Relaxed point defects in CuScSnS3 (Cmc21)

Each is one defect in a periodic cell, named by the atoms that it adds and removes. Nearby atoms may have rearranged, and its site needn't be the most stable one. Unless it was free, the lattice is the bulk crystal's, which may come from another functional.

Sc in place of one Sn atom (Cu10S30Sc11Sn9, charge +1), loosely relaxed in r2SCAN:
60
Lattice="0 0 9.8563 -9.507 -6.531 0 9.507 -6.531 0" pbc="T T T"
S -7.594 -7.352 0.024
S 7.6 -7.349 0.026
Cu -5.692 -5.982 0.001
Cu -1.899 -5.993 0.004
Cu 1.901 -5.995 0.004
Cu 5.699 -5.984 0.002
S -3.798 -7.383 0.076
S 0 -7.394 0.088
S 3.803 -7.373 0.069
S 0.006 -11.431 1.893
S -5.652 -4.91 2.04
S 5.66 -4.9 2.037
S -1.885 -4.971 2.063
S 1.888 -4.97 2.062
Sc -7.568 -6.585 2.49
Sc 3.817 -6.592 2.538
Sc 7.579 -6.581 2.489
Sc -3.805 -6.598 2.55
Sc 0.001 -6.636 2.582
S -5.754 -8.328 3.104
S 5.754 -8.325 3.101
S -0.001 -1.777 3.075
S -1.819 -8.527 3.183
S 1.822 -8.526 3.19
Sc 0.001 -10.277 4.001
Sn -3.828 -10.095 4.344
Sn 3.827 -10.089 4.346
Sn -1.89 -3.562 4.299
Sn 1.882 -3.566 4.305
Cu -5.762 -6.969 4.922
Cu 5.762 -6.969 4.924
S -7.686 -5.483 4.937
S 7.688 -5.487 4.933
Cu 0.004 -0.425 4.891
Cu -1.888 -7.144 4.965
Cu 1.878 -7.132 4.963
S -3.773 -5.736 4.991
S -0.003 -5.738 5.013
S 3.773 -5.73 4.984
S -5.734 -8.113 6.928
S 5.75 -8.114 6.925
S 0.007 -1.558 6.903
S -1.895 -8.195 7.006
S 1.918 -8.19 6.998
Sc -3.786 -6.505 7.474
Sc 0.009 -6.527 7.486
Sc 3.814 -6.495 7.47
Sc -7.608 -6.43 7.476
Sc 7.62 -6.428 7.476
S 0.002 -11.19 7.993
S -5.677 -4.682 7.997
S -1.889 -4.701 7.998
S 1.886 -4.705 7.994
S 5.685 -4.68 7.998
Sn 0.001 -2.999 9.142
Sn -3.791 -2.988 9.183
Sn 3.792 -2.98 9.188
Sn -1.908 -9.505 9.283
Sn 1.908 -9.506 9.27
Cu 0.004 -12.559 9.806

Sn in place of one S atom (Cu10S29Sc10Sn11, charge -2), loosely relaxed in r2SCAN:
60
Lattice="0 0 9.8563 -9.507 -6.531 0 9.507 -6.531 0" pbc="T T T"
S -7.503 -7.515 0.029
S 7.513 -7.527 0.034
S -3.871 -7.195 0.044
S 3.886 -7.187 0.05
Cu 0.004 -12.849 0.066
S 0.005 -7.329 0.068
S 0.002 -11.559 1.931
S -5.773 -4.893 2.03
S 1.906 -4.853 2.02
S 5.788 -4.898 2.039
S -1.878 -4.844 2.022
Sc -7.646 -6.6 2.451
Sc 0.011 -6.571 2.546
Sc 7.655 -6.609 2.454
Sc -3.782 -6.508 2.495
Sc 3.8 -6.524 2.511
S -1.94 -8.237 3.016
S 1.942 -8.249 3.044
S 0.013 -1.905 3.021
S -5.654 -8.369 3.062
S 5.663 -8.381 3.059
Sn -3.657 -9.909 4.171
Sn 3.646 -9.945 4.187
Sn -1.933 -3.543 4.299
Sn 1.922 -3.543 4.292
Cu -5.616 -7.091 4.923
Cu 5.56 -7.129 4.929
Cu -1.921 -7.004 4.93
Cu 1.926 -6.987 4.931
S -7.614 -5.788 4.946
Cu 0.002 -0.618 4.89
S 7.588 -5.85 4.956
S -3.822 -5.627 4.964
S 0.001 -5.632 4.988
S 3.826 -5.615 4.97
Sn -0.062 -10.462 5.283
S -5.595 -8.218 6.928
S 5.608 -8.222 6.945
S 0.016 -1.729 6.92
S -1.896 -8.061 6.976
S 1.924 -8.055 6.972
Sc -7.544 -6.613 7.436
Sc 7.57 -6.628 7.435
Sc -3.818 -6.425 7.438
Sc 3.845 -6.415 7.439
Sc 0.007 -6.44 7.483
S -5.74 -4.73 7.893
S 5.757 -4.721 7.913
S -1.919 -4.637 8.016
S 1.926 -4.643 8.013
Sn -0.006 -11.118 8.054
Sn -0.015 -3.02 9.215
Sn 3.897 -3.012 9.222
Sn -1.974 -9.535 9.309
Sn 1.976 -9.531 9.264
Sn -3.94 -2.989 9.255
Cu -5.774 -5.899 9.829
Cu 5.793 -5.898 9.843
Cu -1.899 -5.972 9.854
Cu 1.905 -5.976 9.854

Sn in place of one S atom (Cu10S29Sc10Sn11, charge -1, atomic moments summing to 0.7 μB), loosely relaxed in r2SCAN:
60
Lattice="0 0 9.8563 -9.507 -6.531 0 9.507 -6.531 0" pbc="T T T"
Cu 0.001 -12.776 0.001
S -7.53 -7.507 0.026
S 7.547 -7.521 0.033
S 3.826 -7.291 0.044
S -3.851 -7.214 0.037
Cu 1.908 -5.958 0.002
Cu -1.904 -5.944 0.001
S -0.001 -7.328 0.067
S -0.002 -11.532 1.916
S -5.764 -4.878 2.022
S 1.907 -4.866 2.03
S 5.758 -4.922 2.016
S -1.872 -4.849 2.031
Sc -7.652 -6.575 2.449
Sc 7.664 -6.592 2.456
Sc -3.789 -6.503 2.498
Sc 3.793 -6.541 2.532
Sc 0.006 -6.581 2.566
S 1.94 -8.27 3.049
S -1.956 -8.25 3.018
S 0.016 -1.887 3.03
S -5.671 -8.356 3.059
S 5.681 -8.375 3.063
Sn 3.68 -9.96 4.203
Sn -3.691 -9.922 4.161
Sn -1.933 -3.521 4.294
Sn 1.918 -3.52 4.282
Cu -5.624 -7.074 4.923
Cu 5.616 -7.104 4.928
Cu -1.932 -7.013 4.931
Cu 1.921 -6.987 4.928
S -7.61 -5.775 4.948
Cu 0.004 -0.603 4.908
S 7.606 -5.815 4.966
S -3.822 -5.623 4.968
S -0.008 -5.646 4.993
S 3.83 -5.64 4.978
Sn -0.032 -10.404 5.227
S -5.605 -8.217 6.922
S 5.628 -8.231 6.932
S 0.017 -1.756 6.916
S -1.914 -8.069 6.982
S 1.91 -8.077 6.961
Sc 7.572 -6.663 7.424
Sc -7.562 -6.646 7.421
Sc -3.83 -6.425 7.427
Sc 3.838 -6.441 7.426
Sc 0.001 -6.453 7.457
Sn -0.006 -11.039 8.019
S 5.775 -4.763 7.959
S -5.775 -4.709 7.951
S 1.941 -4.659 8.007
S -1.921 -4.645 8.001
Sn -3.856 -3.059 9.22
Sn 0.018 -3.02 9.239
Sn 3.893 -3.017 9.22
Sn 1.91 -9.409 9.317
Sn -1.913 -9.48 9.359
Cu 5.754 -5.996 9.85
Cu -5.766 -5.933 9.842

Sn in place of one Cu atom (Cu9S30Sc10Sn11, charge +3), relaxed in r2SCAN:
60
Lattice="0 0 9.8563 -9.507 -6.531 0 9.507 -6.531 0" pbc="T T T"
S -3.805 -7.387 0.035
S 0.004 -7.36 0.025
S 3.813 -7.394 0.036
Sn 0.005 -12.5 0.066
S -7.543 -7.387 0.079
S 7.548 -7.38 0.081
S -5.684 -4.906 2.026
S -1.894 -4.887 1.998
S 1.908 -4.886 1.998
S 5.699 -4.908 2.03
S 0.005 -11.41 2.152
Sc -3.774 -6.558 2.535
Sc 3.786 -6.56 2.538
Sc 0.009 -6.527 2.506
Sc -7.506 -6.608 2.671
Sc 7.518 -6.61 2.673
S -5.681 -8.361 3.07
S -1.86 -8.377 3.067
S 1.866 -8.376 3.07
S 5.687 -8.362 3.076
S 0.005 -1.791 3.107
Sn -3.811 -10.082 4.291
Sn 3.806 -10.083 4.292
Sn -1.895 -3.536 4.286
Sn 1.893 -3.534 4.284
Sn -0.007 -9.527 4.718
Cu -5.709 -7.064 4.936
Cu 1.897 -7.051 4.922
Cu 5.711 -7.063 4.942
Cu -1.895 -7.048 4.92
S -7.601 -5.664 4.999
S -3.792 -5.694 4.969
S 0.002 -5.685 4.966
S 3.792 -5.695 4.971
S 7.602 -5.662 5.001
Cu -0.001 -0.531 5.001
S -5.664 -8.213 6.924
S -1.875 -8.227 6.926
S 1.882 -8.229 6.928
S 5.679 -8.217 6.928
S 0.008 -1.605 7.021
Sc 7.514 -6.552 7.332
Sc -7.5 -6.548 7.33
Sc -3.8 -6.529 7.404
Sc 0.005 -6.524 7.407
Sc 3.813 -6.534 7.403
S -0.001 -11.244 7.906
S -1.883 -4.727 7.94
S 1.882 -4.73 7.944
S -5.657 -4.726 7.971
S 5.652 -4.731 7.966
Sn -3.853 -3.192 9.146
Sn 3.847 -3.192 9.131
Sn -0.004 -3.225 9.176
Sn -1.966 -9.296 9.355
Sn 1.968 -9.299 9.352
Cu -1.947 -5.985 9.835
Cu 1.963 -5.987 9.838
Cu -5.7 -5.975 9.853
Cu 5.705 -5.968 9.852

Sn in place of one Cu atom (Cu9S30Sc10Sn11, charge +1), relaxed in r2SCAN:
60
Lattice="0 0 9.8563 -9.507 -6.531 0 9.507 -6.531 0" pbc="T T T"
S -3.804 -7.387 0.002
S 3.771 -7.413 0.022
Cu 5.682 -6.046 -0.001
Sn -0.231 -11.999 0.119
S 7.539 -7.478 0.129
S -7.721 -7.176 0.055
S 5.759 -4.97 2.029
S -5.7 -4.931 2.027
S -1.867 -4.909 1.998
S 1.908 -4.918 2.012
S 0.016 -11.535 2.489
Sc -3.752 -6.582 2.504
Sc 0.019 -6.64 2.502
Sc 3.779 -6.599 2.53
Sc -7.535 -6.658 2.595
Sc 7.549 -6.71 2.688
S -5.671 -8.4 3.044
S -1.927 -8.357 2.988
S 1.944 -8.363 3.03
S 5.678 -8.412 3.114
S 0.017 -1.896 3.124
Sn -3.727 -10.016 4.186
Sn 3.767 -10.04 4.232
Sn -1.876 -3.618 4.306
Sn 1.925 -3.595 4.297
Cu -1.899 -7.051 4.838
Cu -5.634 -7.123 4.923
Cu 1.928 -7.032 4.857
S 0.009 -5.696 4.943
Sn 0.052 -10.094 4.993
Cu 5.674 -7.119 4.983
S -7.557 -5.751 4.973
S -3.795 -5.696 4.954
S 3.822 -5.696 4.975
S 7.581 -5.743 5.038
Cu 0.006 -0.602 4.993
S -1.885 -8.129 6.883
S 1.906 -8.139 6.897
S -5.688 -8.161 6.966
S 5.709 -8.166 7.012
S 0.004 -1.591 7.049
S 0.081 -11.039 7.422
Sc -7.56 -6.473 7.373
Sc -3.799 -6.457 7.409
Sc 3.814 -6.469 7.43
Sc 7.576 -6.506 7.442
Sc 0.008 -6.443 7.42
S -5.685 -4.687 7.97
S -1.885 -4.669 7.997
S 1.904 -4.696 7.981
S 5.682 -4.682 8.052
Sn 1.913 -9.469 9.127
Sn -1.921 -9.39 9.17
Sn 3.816 -3.028 9.198
Sn -0.015 -3.062 9.262
Sn -3.845 -3.041 9.29
Cu -5.707 -5.983 9.844
Cu -1.902 -6.009 9.829
Cu 1.905 -5.995 9.842
S 0.006 -7.376 9.853

Sn in place of one Cu atom (Cu9S30Sc10Sn11, charge +2, atomic moments summing to 0.7 μB), relaxed in r2SCAN:
60
Lattice="0 0 9.8563 -9.507 -6.531 0 9.507 -6.531 0" pbc="T T T"
S -3.796 -7.414 0.044
S 0.007 -7.399 0.04
S 3.814 -7.414 0.042
S -7.72 -7.141 0.049
S 7.745 -7.105 0.044
Sn 0.032 -11.787 0.058
S -5.68 -4.948 2.042
S -1.886 -4.944 2.024
S 1.893 -4.945 2.024
S 5.676 -4.944 2.043
S -0.007 -11.504 2.511
Sc 0.004 -6.612 2.541
Sc -7.515 -6.668 2.632
Sc 7.511 -6.666 2.621
Sc -3.768 -6.604 2.557
Sc 3.774 -6.608 2.558
S -5.681 -8.41 3.054
S -1.88 -8.417 3.094
S 1.88 -8.42 3.096
S 5.68 -8.414 3.055
S 0.002 -1.883 3.085
Sn -3.82 -10.102 4.289
Sn 3.813 -10.103 4.292
Sn -1.89 -3.567 4.29
Sn 1.883 -3.569 4.288
Sn -0.005 -9.842 4.657
Cu -5.688 -7.121 4.932
Cu 1.902 -7.052 4.916
Cu 5.68 -7.13 4.936
Cu -1.904 -7.048 4.913
Cu -0.001 -0.549 4.928
S -7.551 -5.728 4.977
S -3.805 -5.721 4.981
S 0 -5.705 4.98
S 3.802 -5.724 4.979
S 7.546 -5.736 4.973
S -1.892 -8.192 6.934
S 1.901 -8.195 6.938
S 0.008 -1.671 6.945
S -5.68 -8.185 6.965
S 5.696 -8.19 6.97
Sc -7.576 -6.535 7.342
Sc 7.588 -6.534 7.339
Sc -3.797 -6.498 7.428
Sc 0.009 -6.508 7.433
Sc 3.81 -6.503 7.422
S -0.002 -11.263 7.477
S -5.627 -4.673 8.009
S -1.873 -4.723 7.983
S 1.868 -4.72 7.987
S 5.622 -4.677 8.001
Sn -3.796 -3.123 9.169
Sn -0.001 -3.058 9.189
Sn 3.795 -3.116 9.165
Sn -1.992 -9.317 9.272
Sn 2.006 -9.311 9.29
Cu 5.734 -5.977 9.848
Cu -5.709 -5.987 9.851
Cu -1.927 -6.004 9.852
Cu 1.948 -6.006 9.851

Sn in place of one Sc atom (Cu10S30Sc9Sn11, charge +1), loosely relaxed in r2SCAN:
60
Lattice="0 0 9.8563 -9.507 -6.531 0 9.507 -6.531 0" pbc="T T T"
Cu -0.003 -12.521 0.002
S -7.618 -7.374 0.048
S 7.608 -7.371 0.047
S -3.808 -7.376 0.061
S 3.806 -7.37 0.059
S 0.016 -7.298 0.069
S -0.002 -11.427 2.04
S -5.712 -4.913 2.021
S -1.863 -4.94 2.021
S 1.856 -4.946 2.025
S 5.698 -4.918 2.026
Sc -7.627 -6.585 2.518
Sc -3.844 -6.589 2.531
Sn -0.008 -6.581 2.511
Sc 3.838 -6.602 2.529
Sc 7.624 -6.583 2.521
S -5.719 -8.385 3.076
S 5.712 -8.388 3.073
S -1.868 -8.321 3.115
S 1.853 -8.329 3.116
S -0.004 -1.85 3.07
Sn -3.82 -10.125 4.29
Sn 3.796 -10.123 4.295
Sn -1.918 -3.515 4.331
Sn 1.878 -3.514 4.33
Sn -0.01 -10.141 4.37
Cu -5.708 -7.077 4.929
Cu 5.704 -7.085 4.926
S -0.004 -5.715 4.947
Cu 0.003 -0.545 4.926
Cu -2.015 -7.076 5.019
Cu 1.987 -7.065 5.021
S -7.606 -5.698 4.974
S -3.839 -5.659 4.974
S 3.834 -5.667 4.976
S 7.607 -5.705 4.977
S -5.694 -8.159 6.954
S -1.886 -8.152 6.998
S 5.711 -8.15 6.962
S 1.902 -8.139 7.005
S 0.007 -1.628 6.952
Sc -0.002 -6.464 7.439
Sc -7.604 -6.489 7.463
Sc -3.806 -6.485 7.469
Sc 3.815 -6.478 7.468
Sc 7.626 -6.485 7.464
S -1.911 -4.669 7.939
S 1.904 -4.656 7.934
S 0.004 -11.218 7.998
S -5.724 -4.691 8.008
S 5.722 -4.682 8.008
Sn -1.914 -9.557 9.239
Sn -3.804 -2.993 9.197
Sn -0.003 -2.987 9.21
Sn 3.783 -2.994 9.203
Sn 1.903 -9.544 9.255
Cu -1.98 -5.962 9.771
Cu 1.985 -5.945 9.769
Cu -5.705 -6.013 9.851
Cu 5.708 -6.009 9.851

Sn in place of one Sc atom (Cu10S30Sc9Sn11, charge -1), relaxed in r2SCAN:
60
Lattice="0 0 9.8563 -9.507 -6.531 0 9.507 -6.531 0" pbc="T T T"
Cu 0 -12.531 0.012
Cu -5.706 -6.005 0.012
Cu 5.707 -6.004 0.014
S -7.611 -7.377 0.071
S -3.819 -7.395 0.066
S 3.814 -7.393 0.064
S 7.608 -7.378 0.072
S -2.085 -4.79 1.938
S 2.097 -4.788 1.942
S 0.003 -11.43 2.042
S -5.75 -4.91 2.043
S 5.755 -4.917 2.047
Sn 0.005 -6.48 2.443
Sc -3.845 -6.57 2.538
Sc 3.844 -6.572 2.545
Sc -7.615 -6.578 2.56
Sc 7.624 -6.583 2.563
S -2.016 -8.419 3.115
S 2.016 -8.415 3.13
S 5.724 -8.355 3.082
S -5.725 -8.347 3.077
S 0.001 -1.855 3.094
Sn -3.798 -10.013 4.295
Sn -0.004 -10.008 4.268
Sn 3.778 -10.023 4.3
Sn -1.939 -3.574 4.286
Sn 1.921 -3.577 4.285
Cu -5.727 -7.062 4.946
Cu -1.932 -7.055 4.948
Cu 5.708 -7.055 4.938
Cu 0.001 -0.537 4.935
Cu 1.906 -7.04 4.955
S -7.616 -5.681 5.006
S -3.809 -5.716 4.993
S 3.797 -5.713 4.997
S 7.614 -5.684 5.005
S -0.008 -5.637 5.057
S -1.927 -8.189 6.945
S 1.936 -8.194 6.947
S -5.723 -8.163 6.97
S 5.73 -8.157 6.964
S 0.004 -1.626 6.969
Sc 0.005 -6.528 7.407
Sc -7.602 -6.482 7.479
Sc -3.817 -6.512 7.453
Sc 3.826 -6.51 7.459
Sc 7.61 -6.483 7.478
S -0.006 -11.225 8.02
S -5.699 -4.71 8.009
S -1.923 -4.694 7.988
S 1.912 -4.701 7.987
S 5.695 -4.705 8.014
Sn -1.907 -9.512 9.234
Sn 1.892 -9.504 9.235
Sn -3.791 -3.032 9.246
Sn -0.015 -3.015 9.199
Sn 3.763 -3.026 9.251
S -0.003 -7.418 9.758
Cu -1.952 -6.036 9.807
Cu 1.94 -6.033 9.811
